Relaxed structures from a DFT study of the reaction Al-O + HF → Al-F + H-O of one molecule with one Al-O bond in amorphous Zr2Al2O7

They can include metastable forms, forms that only their symmetry keeps from distorting, and reference structures, such as a clean host or a free molecule. Many lattices were held, and may come from another functional. Learned potentials proposed many of the starting structures, and made any amorphous part.

A cell of the film with the gas or its products, at a minimum along the reaction's path (20 Al, 1 F, 1 H, 70 O and 20 Zr atoms), relaxed in r2SCAN+rVV10:
112
Lattice="10.7148 -0.112 -0.1172 -0.1106 10.9551 0.1812 -0.1167 0.1838 10.5795" pbc="T T T"
O 9.363 2.402 0.086
O 4.958 0.934 0.153
O 9.02 7.24 0.167
O 7.77 10.535 0.202
O 1.667 7.611 0.443
Zr 9.838 0.253 0.451
O 6.933 5.389 0.534
O 9.502 4.977 0.898
Zr 3.042 0.574 1.15
O 2.778 5.191 1.216
O 1.032 0.089 1.349
Al 5.332 5.11 1.279
O 0.776 3.204 1.379
O 4.71 6.769 1.388
Al 8.24 6.187 1.484
O 7.465 2.997 1.59
Zr 5.635 8.614 1.774
O 9.686 9.403 1.982
O 3.995 9.87 2.021
Zr 9.529 3.303 2.164
Zr 2.774 7.071 2.189
O 9.653 1.157 2.316
O 3.293 2.362 2.254
O 7.461 7.555 2.462
Zr 2.102 3.958 2.722
Al 0.596 9.91 2.836
O 5.234 4.422 2.864
O 8.175 5.049 3.039
O 6.585 9.952 2.964
O 1.821 8.682 3.167
O 2.631 0.21 3.362
Zr 6.638 3.249 3.445
O 4.346 7.94 3.539
O 5.467 1.572 3.609
O 0.18 4.319 3.573
Zr 8.429 9.066 3.558
O 2.354 5.852 3.725
Al 3.342 9.586 3.725
Al 3.491 1.661 3.927
Al 9.504 0.938 4.063
O 8.9 2.664 4.123
Al 6.237 0.076 4.202
O 10.458 10.228 4.23
O 8.094 0.005 4.503
Al 8.224 5.955 4.516
O 9.27 7.403 4.542
O 2.152 2.889 4.552
O 4.654 10.055 4.878
O 6.552 6.092 5.115
O 7.233 8.688 5.305
Zr -0.055 3.6 5.41
Zr 5.369 7.805 5.376
O 10.6 1.251 5.516
O 6.812 3.479 5.538
Al 2.38 6.01 5.523
O 3.767 1.481 5.655
O 3.864 4.81 5.827
O 9.309 5.219 5.754
O 3.46 7.38 6.046
O 2.152 9.896 6.016
Al 0.507 10.574 5.957
O 6.296 0.63 6.105
O 1.076 7.259 6.067
O 1.372 4.692 6.24
Al 10.075 7.306 6.159
O 9.877 9.151 6.623
Zr 2.906 3.124 6.658
Zr 5.687 4.923 6.669
Al 2.237 8.346 6.922
O 5.507 9.157 6.919
Zr 7.5 9.946 6.888
Zr 4.202 10.832 6.971
Zr 7.204 2.262 7.127
O 9.298 3.041 7.062
Al 10.246 1.466 7.436
O 5.195 2.99 7.445
O 8.614 0.658 7.451
Al 9.028 4.899 7.508
O 5.641 6.743 7.47
O 1.103 2.567 7.708
O 9.656 6.645 7.806
O 0.602 11.014 7.768
O 3.358 1.29 8.045
O 7.34 4.479 8.034
O 3.378 9.07 8.175
Al 10.524 9.456 8.273
O 7.576 8.709 8.431
O 3.235 4.151 8.469
O 1.054 8.315 8.57
O 5.662 10.687 8.709
Zr 5.367 8.3 8.772
Al 1.772 1.022 8.867
O 9.597 4.595 9.159
O 6.755 2.247 9.332
O -0.014 1.378 9.445
Zr 4.416 2.647 9.374
O 3.808 6.786 9.536
O 1.25 5.286 9.701
Zr 10.539 6.625 9.754
Al 2.383 8.892 9.776
O 9.734 9.671 9.763
Al 3.037 5.202 9.916
Al 6.353 0.578 9.953
Zr 0.415 3.384 9.982
Al 8.113 8.948 10.138
O 2.134 10.605 10.079
O 2.363 2.26 10.175
Zr 7.783 3.98 10.188
O 4.604 4.305 10.534
H 4.114 6.97 10.474
F 4.07 8.994 10.489
O 6.416 8.462 10.576

A cell of the film after the reaction (20 Al, 1 F, 1 H, 70 O and 20 Zr atoms), relaxed in r2SCAN+rVV10:
112
Lattice="10.7148 -0.112 -0.1172 -0.1106 10.9551 0.1812 -0.1167 0.1838 10.5795" pbc="T T T"
O 9.376 2.404 0.077
O 4.96 0.946 0.181
O 9.013 7.244 0.171
O 7.789 10.563 0.192
Zr 9.844 0.264 0.446
O 1.646 7.598 0.42
O 6.936 5.397 0.527
O 9.495 4.977 0.895
Zr 3.039 0.562 1.165
O 2.772 5.206 1.218
Al 5.328 5.146 1.268
O 1.029 0.072 1.362
O 0.781 3.211 1.379
O 4.71 6.774 1.432
Al 8.237 6.188 1.487
O 7.477 2.994 1.582
Zr 5.615 8.587 1.788
O 9.654 9.393 1.966
O 3.951 9.802 2.004
Zr 9.539 3.304 2.161
Zr 2.784 7.091 2.163
O 9.653 1.159 2.31
O 3.294 2.377 2.258
O 7.455 7.545 2.472
Zr 2.106 3.969 2.728
O 5.243 4.412 2.841
Al 0.559 9.87 2.816
O 8.173 5.045 3.039
O 6.563 9.945 2.972
O 1.801 8.678 3.172
O 2.673 0.226 3.353
Zr 6.645 3.252 3.432
O 5.471 1.574 3.617
O 0.183 4.331 3.572
O 4.321 7.944 3.599
Zr 8.408 9.067 3.557
O 2.372 5.864 3.718
Al 3.319 9.582 3.755
Al 3.507 1.679 3.933
Al 9.5 0.938 4.056
O 8.912 2.667 4.119
Al 6.232 0.076 4.209
O 10.444 10.222 4.214
O 8.086 0.011 4.501
Al 8.223 5.957 4.513
O 9.261 7.408 4.54
O 2.151 2.901 4.561
O 4.653 10.059 4.899
O 6.555 6.105 5.124
O 7.224 8.692 5.31
Zr -0.043 3.598 5.405
Zr 5.358 7.814 5.398
O 10.601 1.244 5.507
O 6.814 3.47 5.534
Al 2.371 6.022 5.514
O 3.77 1.497 5.664
O 9.31 5.217 5.746
O 3.868 4.825 5.854
Al 0.503 10.575 5.937
O 1.068 7.279 6.041
O 2.145 9.891 5.958
O 6.302 0.63 6.129
O 3.455 7.361 6.12
O 1.37 4.707 6.245
Al 10.07 7.31 6.152
O 9.861 9.158 6.619
Zr 2.909 3.135 6.675
Zr 5.711 4.922 6.662
Al 2.217 8.371 6.913
O 5.52 9.159 6.944
Zr 7.511 9.943 6.892
Zr 4.208 10.843 6.981
Zr 7.213 2.267 7.136
O 9.304 3.038 7.056
Al 10.256 1.463 7.43
O 8.621 0.658 7.454
O 5.19 3.013 7.463
Al 9.038 4.897 7.501
O 5.622 6.731 7.517
O 1.101 2.566 7.698
O 9.656 6.645 7.798
O 0.62 11.007 7.755
O 7.35 4.474 8.026
O 3.365 1.299 8.056
O 3.367 9.135 8.15
H 3.703 6.503 8.286
Al 10.521 9.461 8.265
O 7.574 8.716 8.45
O 3.191 4.137 8.507
O 1.052 8.322 8.542
O 5.644 10.676 8.748
Zr 5.375 8.342 8.813
Al 1.782 1.004 8.876
O 9.595 4.595 9.155
O 3.615 6.768 9.223
O 6.749 2.252 9.336
O -0.005 1.368 9.437
Zr 4.405 2.663 9.394
O 1.227 5.281 9.728
Zr 10.529 6.625 9.755
Al 2.374 8.871 9.755
O 9.747 9.668 9.762
Al 6.351 0.59 9.975
Zr 0.422 3.381 9.978
Al 3.015 5.228 9.966
O 2.145 10.588 10.09
O 2.359 2.239 10.191
Zr 7.79 3.988 10.189
Al 8.126 8.965 10.155
O 4.598 4.354 10.518
F 4.037 8.874 10.471
O 6.425 8.513 10.6

A cell of the film after the gas was taken out (20 Al, 70 O and 20 Zr atoms), relaxed in r2SCAN+rVV10:
110
Lattice="10.7148 -0.112 -0.1172 -0.1106 10.9551 0.1812 -0.1167 0.1838 10.5795" pbc="T T T"
O 4.94 0.813 0.134
O 9.438 2.442 0.052
O 8.864 7.293 0.179
O 7.811 10.618 0.209
Zr 9.887 0.302 0.412
O 1.374 7.571 0.527
O 6.918 5.388 0.555
O 9.539 5.08 0.884
Zr 3.037 0.391 1.029
O 3.613 9.044 1.027
O 2.795 5.249 1.208
O 0.84 3.291 1.315
Al 5.317 5.084 1.318
Al 8.206 6.211 1.503
O 7.557 3.009 1.589
O 4.78 6.697 1.647
O 0.932 10.935 1.578
Zr 5.522 8.542 1.818
O 9.556 9.398 1.941
Zr 9.615 3.348 2.126
Zr 2.763 7.145 2.131
O 3.251 2.274 2.162
O 9.787 1.22 2.26
O 7.401 7.57 2.455
Zr 2.197 3.96 2.699
O 5.244 4.265 2.849
Al 0.463 9.736 2.76
O 8.207 5.082 3.039
O 6.393 9.914 2.979
O 1.723 8.647 3.262
O 3.043 10.956 3.298
Zr 6.725 3.186 3.445
Zr 8.338 9.073 3.546
O 5.518 1.545 3.578
O 0.267 4.297 3.563
O 4.225 8.134 3.607
O 2.439 5.884 3.726
Al 3.63 1.605 3.817
Al 9.543 0.942 3.982
O 8.951 2.681 4.07
Al 6.223 0.041 4.228
O 10.453 10.21 4.175
O 8.095 0.035 4.277
Al 3.073 9.463 4.251
O 2.274 2.84 4.502
Al 8.242 5.97 4.525
O 9.243 7.448 4.578
O 6.568 6.134 5.119
O 4.654 10.008 5.078
O 7.205 8.777 5.342
Zr -0.051 3.588 5.4
Zr 5.371 7.861 5.427
O 10.598 1.222 5.473
Al 2.4 6.025 5.52
O 3.797 1.411 5.606
O 6.841 3.399 5.556
O 9.334 5.21 5.739
O 3.89 4.829 5.853
O 2.098 9.782 5.851
Al 0.44 10.516 5.93
O 6.406 0.61 5.994
O 1.103 7.244 6.128
O 3.479 7.427 6.126
O 1.407 4.663 6.179
Al 10.093 7.301 6.188
Zr 2.94 3.097 6.606
Zr 5.741 4.85 6.612
O 9.896 9.149 6.662
Zr 7.539 9.919 7.007
O 9.311 3.024 7.057
Al 2.25 8.352 7.054
O 5.554 9.124 7.086
Zr 4.389 10.925 7.055
Zr 7.183 2.173 7.226
Al 10.28 1.465 7.398
O 8.676 0.641 7.452
O 5.177 2.975 7.463
Al 9.044 4.888 7.499
O 5.63 6.62 7.535
O 1.135 2.552 7.636
O 0.664 10.991 7.706
O 9.632 6.644 7.812
O 3.379 1.315 8.041
O 7.359 4.459 8.021
O 6.087 0.24 8.317
O 3.465 9.219 8.263
Al -0.108 9.574 8.441
O 3.183 4.174 8.507
O 7.545 8.677 8.505
O 1.133 8.329 8.591
Al 1.791 0.989 8.809
Zr 5.246 8.066 8.801
O 9.614 4.593 9.151
O 0.019 1.379 9.39
Zr 4.363 2.718 9.415
O 6.729 2.392 9.477
O 3.538 7.125 9.621
O 1.235 5.343 9.697
Zr 10.451 6.616 9.845
O 9.716 9.68 9.757
Zr 0.497 3.417 9.927
Al 3.036 5.409 9.909
Al 6.405 0.682 9.994
Al 2.429 8.762 9.971
O 2.056 10.542 10.012
O 2.369 2.167 10.171
Zr 7.821 4.029 10.184
Al 8.048 9.023 10.182
O 4.581 4.431 10.481
O 6.184 8.722 10.539

A cell of the film after the reaction (20 Al, 1 F, 1 H, 70 O and 20 Zr atoms), relaxed in r2SCAN+rVV10:
112
Lattice="10.6867 0.0143 -0.0203 0.0135 10.9245 -0.0034 -0.0197 -0.003 10.4677" pbc="T T T"
O 8.659 0.272 0.107
O 5.659 2.504 0.136
Al 3.886 2.631 0.055
Zr 2.715 7.666 0.349
O 5.891 10.383 0.301
O 7.526 4.498 0.398
O 0.403 0.871 0.719
O 1.825 5.488 0.849
O 9.581 6.213 0.879
Al 9.295 4.401 1.108
O 8.817 2.599 1.377
O 2.772 2.886 1.419
O 4.885 4.5 1.46
Zr 5.378 6.423 1.661
O 2.055 10.077 1.743
Zr 6.682 3.082 1.841
O 7.666 9.641 1.78
O 4.176 8.122 1.94
Zr 8.767 7.855 1.978
Zr 9.061 0.451 2.069
O 1.595 7.537 2.074
O 10.071 9.493 2.132
Al 6.188 10.578 2.07
Zr 1.938 1.208 2.237
O 7.041 1.138 2.337
O 7.204 6.483 2.388
Al 0.846 5.911 2.461
O 10.385 4.413 2.566
Al 0.945 9.026 2.667
O 3.811 0.443 2.944
Zr 3.571 4.089 3.047
O 10.674 1.465 3.22
O 5.193 2.671 3.255
O 10.29 7.074 3.377
O 4.495 5.927 3.459
Zr 3.677 9.367 3.487
O 7.185 4.289 3.642
O 5.792 9.811 3.586
Al 10.425 3.159 3.804
O 1.942 5.247 3.799
O 2.456 2.444 3.887
O 7.981 7.96 4.033
O 8.598 10.666 4.144
Al 7.394 6.071 4.168
O 1.602 9.381 4.25
Al 7.249 9.532 4.699
Zr 4.091 1.502 4.775
Al 6.294 3.276 4.849
O 9.043 2.536 4.857
Al 9.597 0.83 5.067
Al 4.453 6.511 5.108
O 4.2 8.215 5.053
O 4.582 3.745 5.228
O 0.313 3.924 5.324
Zr 9.779 7.667 5.269
O 6.104 1.55 5.47
O 6.168 6.304 5.482
O 3.455 10.604 5.492
Al 1.603 5.191 5.628
O 8.656 5.894 5.567
O 0.575 0.715 5.705
Al 1.632 10.08 6.022
O 0.613 6.577 6.123
O 3.294 5.72 6.161
O 8.269 8.828 6.236
O 6.12 9.832 6.151
O 7.147 3.902 6.301
Zr 9.212 3.961 6.426
O 0.052 9.215 6.449
O 3.183 2.092 6.558
Al 4.259 9.337 6.603
O 8.721 0.464 6.69
Al 6.979 5.656 6.962
O 2.543 8.761 6.977
H 9.11 1.238 7.208
Zr 1.292 1.957 7.215
Zr 3.87 3.9 7.217
O 1.773 4.137 7.331
Zr 6.469 0.834 7.363
Al 6.793 8.612 7.386
Al 9.265 9.714 7.518
O 9.936 2.509 7.608
O 5.071 8.079 7.651
O 1.823 0.067 7.833
O 5.398 2.54 7.913
Zr 1.094 7.682 7.897
O 5.448 5.247 8.01
O 7.369 7.059 7.977
O 4.872 10.757 8.032
O 8.271 4.826 8.198
O 9.738 8.134 8.293
O 7.535 9.891 8.473
Al 4.501 6.714 8.579
F 10.197 10.802 8.699
O 7.761 1.978 8.759
O 0.18 5.924 8.751
O 2.709 6.598 8.855
Zr 6.677 3.596 9.085
O 1.153 2.203 9.231
O 3.424 3.809 9.317
Zr 8.963 6.585 9.295
Zr 1.427 4.518 9.555
Al 4.51 10.618 9.727
Zr 9.767 1.925 9.783
O 1.078 8.627 9.834
Zr 1.619 10.63 9.799
O 3.363 9.358 9.886
O 10.239 3.868 10.194
O 3.361 0.925 10.316
O 4.742 6.871 10.289
Al 7.569 9.803 10.314
O 8.054 8.075 10.449

A cell of the film after the reaction (20 Al, 1 F, 1 H, 70 O and 20 Zr atoms), relaxed in r2SCAN+rVV10:
112
Lattice="10.9056 -0.0565 -0.1702 -0.058 10.5838 0.0321 -0.1712 0.032 10.5591" pbc="T T T"
Al 7.375 2.332 0.109
O 3.324 5.039 0.078
Al 2.309 9.498 0.197
Zr 9.932 5.3 0.253
O 6.029 6.162 0.291
Zr 4.088 6.998 0.27
O 6.305 3.78 0.625
O 0.59 3.975 0.714
O 4.059 9.036 0.775
O 9.126 0.081 1.026
O 8.71 6.891 1.02
Zr 6.866 10.06 1.312
Zr 10.401 2.435 1.426
O 2.319 6.922 1.384
Zr 4.844 2.091 1.569
O 7.257 1.78 1.827
Zr 2.059 4.935 1.821
Al 6.11 5.132 1.843
O 3.202 0.967 1.855
O 6.426 8.223 2
O 2.01 9.412 2.042
O 9.162 3.899 2.211
O 4.63 5.971 2.334
O 5.398 0.177 2.387
O 3.333 3.392 2.379
O 0.359 0.824 2.459
O 0.154 5.93 2.472
Al 3.762 9.814 2.518
O 10.246 8.746 2.741
Zr 8.382 7.702 2.841
Zr 1.126 7.833 2.81
Al 9.684 10.468 2.776
O 5.765 3.582 2.976
O 7.103 5.95 3.058
O 0.754 3.32 3.211
O 8.018 9.83 3.169
Zr 2.052 1.566 3.431
Al 5.465 7.223 3.404
O 4.086 8.36 3.642
O 9.383 1.514 3.746
Zr 7.526 2.643 3.696
O 2.566 5.604 3.82
Zr 10.265 4.617 3.939
Zr 4.156 4.303 4.236
O 3.283 0.032 4.263
O 9.309 6.605 4.304
O 6.868 7.903 4.476
O 6.702 1.148 4.712
O 8.35 4.18 4.724
O 3.262 2.563 4.777
O 1.406 7.952 4.82
O 5.301 5.936 4.943
O 0.97 0.891 5.2
Zr 7.135 9.79 5.228
Al 10.35 1.666 5.257
Zr 7.446 6.032 5.343
Al 3.519 9.064 5.261
Al 2.268 6.414 5.393
O 0.561 5.71 5.478
Zr 4.712 1.333 5.636
O 5.538 3.294 5.621
O 9.175 9.053 5.59
O 10.772 3.32 5.726
O 5.135 9.832 5.716
Zr 10.473 7.484 6.003
O 3.54 7.485 6.26
O 2.943 5.014 6.352
O 9.371 0.934 6.483
Al 1.791 0.533 6.737
O 9.064 6.162 6.742
O 2.391 9.497 6.792
O 6.814 4.991 7.062
Zr 4.857 5.9 7.121
O 6.323 7.363 7.099
O 3.321 1.308 7.199
Al 6.299 3.245 7.333
Zr 0.928 4.614 7.284
O 7.406 9.775 7.257
Al 9.178 9.905 7.308
O 5.775 1.505 7.431
O 8.189 3.124 7.377
O 0.943 6.679 7.67
O 10.399 8.668 7.746
O 0.683 1.333 7.867
Al 8.536 4.879 7.861
Al 3.275 8.35 7.93
O 4.762 4.15 8.211
Al 6.332 8.746 8.158
Zr 9.628 2.106 8.269
O 10.234 4.23 8.38
O 4.692 9.437 8.398
O 1.967 3.421 8.738
O 4.171 6.896 8.734
O 9.189 0.19 8.883
Zr 4.553 0.798 8.873
F 6.661 2.984 9.121
Al 0.529 7.892 9.134
Al 1.578 1.757 9.338
Al 3.519 3.921 9.394
O 8.162 5.625 9.435
O 2.278 8.257 9.42
O 2.592 0.353 9.654
O 6.974 8.584 9.805
O 3.974 2.427 10.211
O -0.03 6.617 10.169
O 8.87 2.758 10.315
H 5.981 4.29 10.344
Al 7.32 6.949 10.291
Al 10.09 10.485 10.332
O 6.085 0.889 10.369
O 0.167 1.534 10.387
O 0.332 9.272 10.436

A cell of the film after the gas was taken out (20 Al, 70 O and 20 Zr atoms), relaxed in r2SCAN+rVV10:
110
Lattice="10.9056 -0.0565 -0.1702 -0.058 10.5838 0.0321 -0.1712 0.032 10.5591" pbc="T T T"
O 3.335 5.037 0.079
Al 7.36 2.435 0.214
Zr 4.097 6.99 0.247
Al 2.307 9.467 0.183
Zr 9.929 5.335 0.324
O 6.039 6.221 0.258
O 6.158 3.657 0.514
O 0.589 3.982 0.705
O 4.074 9.051 0.735
O 8.759 6.983 1.011
O 9.152 0.046 1.056
Zr 6.908 10.091 1.287
O 2.343 6.93 1.388
Zr 4.847 2.123 1.526
Zr 10.416 2.447 1.457
Al 6.1 5.05 1.676
O 3.193 0.967 1.846
Zr 2.083 4.939 1.802
O 7.35 1.746 1.873
O 6.463 8.252 1.971
O 2.028 9.416 2.022
O 9.21 3.953 2.208
O 5.413 0.211 2.325
O 4.643 5.915 2.282
O 3.336 3.38 2.37
O 0.356 0.824 2.484
O 0.177 5.948 2.469
Al 3.792 9.817 2.484
Zr 8.389 7.713 2.839
Zr 1.143 7.853 2.795
O 10.258 8.755 2.826
Al 9.682 10.474 2.83
O 5.772 3.532 2.965
O 7.096 5.909 2.958
O 0.776 3.321 3.194
O 8.005 9.828 3.189
Al 5.489 7.175 3.33
Zr 2.067 1.541 3.434
O 4.153 8.359 3.591
Zr 7.487 2.574 3.747
O 9.388 1.51 3.799
O 2.593 5.557 3.812
Zr 10.307 4.616 3.927
O 3.284 0.012 4.246
Zr 4.18 4.267 4.202
O 9.299 6.585 4.301
O 6.877 7.838 4.453
O 8.378 4.11 4.745
O 6.683 1.073 4.757
O 3.283 2.535 4.782
O 1.621 8.013 4.752
O 5.316 5.901 4.919
Al 3.424 9.006 5.206
Zr 7.082 9.71 5.235
O 0.961 0.883 5.25
Al 10.36 1.694 5.308
Zr 7.458 5.938 5.253
O 0.583 5.797 5.448
Al 2.312 6.404 5.363
O 5.581 3.228 5.583
O 9.173 9.116 5.615
Zr 4.687 1.274 5.666
O 5.081 9.788 5.732
O -0.082 3.426 5.822
Zr 10.41 7.468 6.05
O 3.566 7.466 6.263
O 2.959 5.009 6.359
O 9.329 1.077 6.576
Al 1.759 0.52 6.805
O 9.024 6.161 6.75
O 2.351 9.475 6.814
O 6.844 4.954 6.966
Zr 4.89 5.914 7.112
O 3.308 1.285 7.224
O 6.322 7.364 7.158
Al 6.21 3.253 7.307
Zr 0.944 4.624 7.267
O 7.384 9.81 7.261
Al 9.158 9.961 7.319
O 5.73 1.539 7.524
O 0.893 6.684 7.674
O 10.364 8.679 7.769
O 0.694 1.417 7.914
Al 8.457 4.892 7.929
Al 3.255 8.323 7.918
O 7.851 3.1 8.029
O 4.88 4.112 8.242
Al 6.332 8.773 8.178
O 10.166 4.183 8.255
Zr 9.616 2.113 8.414
O 4.673 9.4 8.416
O 1.995 3.52 8.704
O 4.126 6.838 8.713
O 9.201 0.169 8.929
Zr 4.501 0.748 8.91
Al 0.512 7.876 9.144
Al 1.663 1.833 9.386
Al 3.588 3.941 9.397
O 2.268 8.22 9.418
O 8.191 5.7 9.47
O 2.521 0.288 9.603
O 6.984 8.66 9.826
O 3.733 2.36 10.171
O 0.003 6.571 10.17
O 6.092 1.045 10.33
Al 7.333 7.015 10.313
O 0.161 1.56 10.388
O 8.846 2.798 10.385
Al 10.12 10.469 10.368
O 0.324 9.228 10.47
